Relaxed structures from a DFT study of gaseous GaFBr; name: bromofluorogallium

They can include metastable forms and fragments. An ion may have rearranged or come apart. Learned potentials proposed many of the starting structures.

The neutral form of GaFBr (1 Br, 1 F and 1 Ga atoms, doublet), relaxed in ωB97X-D3(BJ):
3
pbc="F F F"
Ga -0.617 -0.204 -0.301
F -0.975 0.755 1.134
Br 1.592 -0.551 -0.833

The cation of GaFBr (1 Br, 1 F and 1 Ga atoms, charge +1, singlet), relaxed in ωB97X-D3(BJ):
3
pbc="F F F"
Ga -0.127 0.05 0.078
F -1.465 0.576 0.937
Br 1.592 -0.626 -1.015

The anion of GaFBr (1 Br, 1 F and 1 Ga atoms, charge -1, singlet), relaxed in ωB97X-D3(BJ):
3
pbc="F F F"
Ga -0.065 0.792 -0.595
F -0.573 0.898 1.186
Br 0.638 -1.69 -0.592
